Relaxed structures: Fm-3m Rh2P(111) on R-3m Ba3Nb2O8(0001)

7 cells of Rh2P(111) on 3 of Ba3Nb2O8(0001), with [12-3] along [10-10]; the film is strained by +1.1% and +1.1% in the plane and −1.2% along its normal. The learned potential PET-MAD placed the film on the substrate, for up to three pairs of terminations. DFT then relaxed up to 6 Å on each side of the interface, with the rest of the substrate held and the rest of the film rigid, and the same atoms of each slab alone.

The interface (27 Ba, 18 Nb, 72 O, 28 P and 56 Rh atoms), relaxed in r2SCAN+rVV10:
201
Lattice="0 10.4028 0 -9.0091 -5.2014 0 0 0 46.08" pbc="T T F"
Ba -6.009 -0.001 6.538
Ba -0.003 -0.001 6.538
Ba -3.006 5.2 6.538
O -7.261 -2.261 7.14
O -3.414 0.047 7.116
O -7.341 2.223 7.13
O -1.335 2.223 7.13
O -4.258 2.94 7.14
O -6.417 5.249 7.116
O -0.411 5.249 7.116
O -4.338 7.424 7.13
O -1.255 8.142 7.14
Nb -3.003 1.732 7.75
Nb -6.006 6.933 7.75
Nb 0 6.933 7.75
O -5.997 -0.011 8.973
O -9.001 5.19 8.973
O -2.994 5.19 8.973
Ba -3.01 -1.724 9.189
Ba -6.013 3.478 9.189
Ba -0.007 3.478 9.189
O -9.002 1.703 9.597
O -2.996 1.703 9.597
O -5.999 6.904 9.597
Nb -6.006 0 10.819
Nb 0 0 10.819
Nb -3.003 5.202 10.819
O -7.514 -0.871 11.434
O -4.498 -0.871 11.434
O -1.508 -0.871 11.434
O -6.006 1.741 11.434
O 0 1.741 11.434
O -7.501 4.331 11.434
O -4.511 4.331 11.434
O -1.495 4.331 11.434
O -3.003 6.943 11.434
Ba -6.006 -3.468 12.13
Ba -3.003 1.734 12.13
Ba 0 6.935 12.13
Ba -3.003 -1.734 13.525
Ba -6.006 3.468 13.525
Ba 0 3.468 13.525
O -7.501 -4.331 14.222
O -6.006 -1.741 14.222
O -7.514 0.871 14.222
O -4.498 0.871 14.222
O -1.508 0.871 14.222
O -3.003 3.46 14.222
O -4.511 6.072 14.222
O -1.495 6.072 14.222
O 0 8.662 14.222
Nb -6.006 0 14.846
Nb 0 0 14.846
Nb -3.003 5.201 14.846
O -3.003 -1.734 16.086
O -6.006 3.468 16.086
O 0 3.468 16.086
Ba -6.006 -3.468 16.386
Ba -3.003 1.734 16.386
Ba 0 6.935 16.386
O -6.006 0 16.686
O 0 0 16.686
O -3.003 5.201 16.686
Nb -3.003 -1.734 17.925
Nb -6.006 3.468 17.925
Nb 0 3.468 17.925
O -7.501 -2.604 18.55
O -4.511 -2.604 18.55
O -3.003 0.007 18.55
O -7.514 2.597 18.55
O -4.498 2.597 18.55
O -1.508 2.597 18.55
O -6.006 5.209 18.55
O 0 5.209 18.55
O -1.495 7.798 18.55
Ba -6.006 0 19.247
Ba 0 0 19.247
Ba -3.003 5.201 19.247
Ba -6.006 -3.468 20.641
Ba -3.003 1.734 20.641
Ba 0 6.935 20.641
O -7.501 -0.863 21.338
O -4.511 -0.863 21.338
O -1.495 -0.863 21.338
O -6.006 1.726 21.338
O 0 1.726 21.338
O -7.514 4.338 21.338
O -4.498 4.338 21.338
O -1.508 4.338 21.338
O -3.003 6.928 21.338
Nb -6.002 3.472 21.949
Nb -3.017 -1.728 21.959
Nb 0 3.455 21.959
O -5.897 -2.846 23.046
O -2.474 1.551 23.082
Ba -6.328 0.024 23.611
Ba -0.113 10.057 23.612
Ba -2.497 5.484 23.717
O -8.94 -1.436 23.789
O -6.184 3.415 23.775
O -2.768 8.576 23.795
O -8.984 1.78 24.062
Nb -5.968 -3.382 24.795
Nb -2.873 1.695 24.867
O -7.526 -4.258 25.227
O -4.553 1.042 25.291
O -4.494 6.029 25.311
O -2.723 3.456 25.428
O -5.998 -1.797 25.731
O -1.606 0.642 25.694
Nb -8.935 1.801 25.913
Ba -5.535 3.724 26.141
Ba -8.88 -2.155 26.223
Ba -3.373 -1.522 26.241
O -7.838 0.411 26.488
O -8.287 3.443 26.497
O -1.684 6.724 26.481
Rh -7.244 0.39 28.609
Rh -8.534 4.07 28.599
Rh -2.063 6.308 28.616
Rh -5.951 -3.351 28.779
Rh -3.377 -0.332 28.938
Rh -4.65 3.34 28.933
Rh -0.836 2.592 28.953
P -8.09 -4.092 29.486
P -5.53 -1.115 29.505
P -2.959 1.869 29.542
P -6.845 2.607 29.485
P -0.358 4.86 29.489
P -4.239 5.592 29.497
P -1.642 8.521 29.477
Rh -8.955 1.867 30.244
Rh -7.641 -1.807 30.275
Rh -1.155 0.299 30.311
Rh -5.194 1.098 30.313
Rh -2.506 4.192 30.318
Rh -6.444 4.835 30.279
Rh -3.774 7.762 30.272
Rh -2.948 1.866 31.824
Rh -8.088 -4.043 31.856
Rh -5.504 -1.132 31.86
Rh -6.847 2.621 31.858
Rh -0.351 4.864 31.853
Rh -4.28 5.582 31.858
Rh -1.66 8.52 31.856
P -7.663 -1.833 32.628
P -1.23 0.379 32.626
P -5.105 1.121 32.627
P -8.961 1.867 32.63
P -2.526 4.107 32.629
P -6.405 4.843 32.628
P -3.805 7.796 32.628
Rh -5.959 -3.327 33.417
Rh -3.372 -0.353 33.395
Rh -7.228 0.387 33.408
Rh -0.815 2.625 33.396
Rh -4.673 3.35 33.394
Rh -8.54 4.116 33.406
Rh -2.104 6.317 33.406
Rh -7.675 -1.838 34.977
Rh -1.24 0.391 34.977
Rh -5.101 1.134 34.977
Rh -8.962 1.877 34.977
Rh -2.527 4.106 34.977
Rh -6.388 4.849 34.977
Rh -3.814 7.821 34.977
P -5.961 -3.323 35.744
P -3.387 -0.351 35.744
P -7.248 0.392 35.744
P -0.813 2.622 35.744
P -4.674 3.365 35.744
P -8.535 4.108 35.744
P -2.1 6.337 35.744
Rh -8.103 -4.068 36.52
Rh -5.529 -1.095 36.52
Rh -2.955 1.877 36.52
Rh -6.816 2.62 36.52
Rh -0.381 4.849 36.52
Rh -4.242 5.592 36.52
Rh -1.668 8.564 36.52
Rh -5.957 -3.327 38.075
Rh -3.382 -0.355 38.075
Rh -7.244 0.388 38.075
Rh -0.808 2.617 38.075
Rh -4.67 3.36 38.075
Rh -8.53 4.103 38.075
Rh -2.095 6.332 38.075
P -8.102 -4.072 38.878
P -5.528 -1.1 38.878
P -2.954 1.873 38.878
P -6.815 2.616 38.878
P -0.38 4.845 38.878
P -4.241 5.588 38.878
P -1.667 8.56 38.878
Rh -7.671 -1.843 39.573
Rh -1.236 0.386 39.573
Rh -5.097 1.129 39.573
Rh -8.958 1.872 39.573
Rh -2.523 4.101 39.573
Rh -6.384 4.844 39.573
Rh -3.81 7.817 39.573

The strained slab of Fm-3m Rh2P(111) alone (28 P and 56 Rh atoms), relaxed in r2SCAN+rVV10:
84
Lattice="0 10.4028 0 -9.0091 -5.2014 0 0 0 24" pbc="T T F"
Rh -5.952 -3.336 6.602
Rh -3.376 -0.364 6.602
Rh -7.238 0.38 6.602
Rh -0.803 2.608 6.602
Rh -4.664 3.352 6.602
Rh -8.525 4.095 6.602
Rh -2.09 6.324 6.602
P -8.097 -4.078 7.315
P -5.523 -1.106 7.315
P -2.949 1.866 7.315
P -6.81 2.609 7.315
P -0.375 4.838 7.315
P -4.236 5.582 7.315
P -1.662 8.554 7.315
Rh -7.67 -1.847 8.105
Rh -1.234 0.382 8.106
Rh -5.095 1.125 8.105
Rh -8.956 1.868 8.105
Rh -2.521 4.097 8.105
Rh -6.382 4.84 8.105
Rh -3.809 7.812 8.105
Rh -8.099 -4.075 9.664
Rh -5.525 -1.102 9.664
Rh -2.951 1.87 9.664
Rh -6.812 2.613 9.664
Rh -0.377 4.842 9.664
Rh -4.238 5.585 9.664
Rh -1.664 8.557 9.664
P -7.672 -1.846 10.44
P -1.237 0.383 10.44
P -5.098 1.126 10.44
P -8.959 1.869 10.44
P -2.524 4.098 10.44
P -6.385 4.841 10.44
P -3.811 7.813 10.44
Rh -5.955 -3.329 11.213
Rh -3.381 -0.357 11.213
Rh -7.242 0.386 11.213
Rh -0.806 2.616 11.213
Rh -4.668 3.359 11.213
Rh -8.529 4.102 11.213
Rh -2.094 6.331 11.213
Rh -7.671 -1.842 12.787
Rh -1.236 0.387 12.787
Rh -5.097 1.13 12.787
Rh -8.958 1.873 12.787
Rh -2.523 4.102 12.787
Rh -6.384 4.845 12.787
Rh -3.81 7.818 12.787
P -5.957 -3.327 13.554
P -3.383 -0.355 13.554
P -7.244 0.388 13.554
P -0.809 2.618 13.554
P -4.67 3.361 13.554
P -8.531 4.104 13.554
P -2.096 6.333 13.554
Rh -8.099 -4.072 14.33
Rh -5.525 -1.099 14.33
Rh -2.951 1.873 14.33
Rh -6.812 2.616 14.33
Rh -0.377 4.845 14.33
Rh -4.238 5.588 14.33
Rh -1.664 8.56 14.33
Rh -5.952 -3.331 15.885
Rh -3.379 -0.359 15.885
Rh -7.239 0.384 15.885
Rh -0.804 2.613 15.885
Rh -4.665 3.356 15.885
Rh -8.527 4.099 15.885
Rh -2.091 6.329 15.885
P -8.098 -4.076 16.688
P -5.524 -1.103 16.688
P -2.95 1.869 16.688
P -6.811 2.612 16.688
P -0.376 4.841 16.688
P -4.237 5.584 16.688
P -1.663 8.556 16.688
Rh -7.667 -1.847 17.383
Rh -1.232 0.382 17.383
Rh -5.093 1.125 17.383
Rh -8.954 1.868 17.383
Rh -2.519 4.098 17.383
Rh -6.38 4.84 17.383
Rh -3.806 7.813 17.383
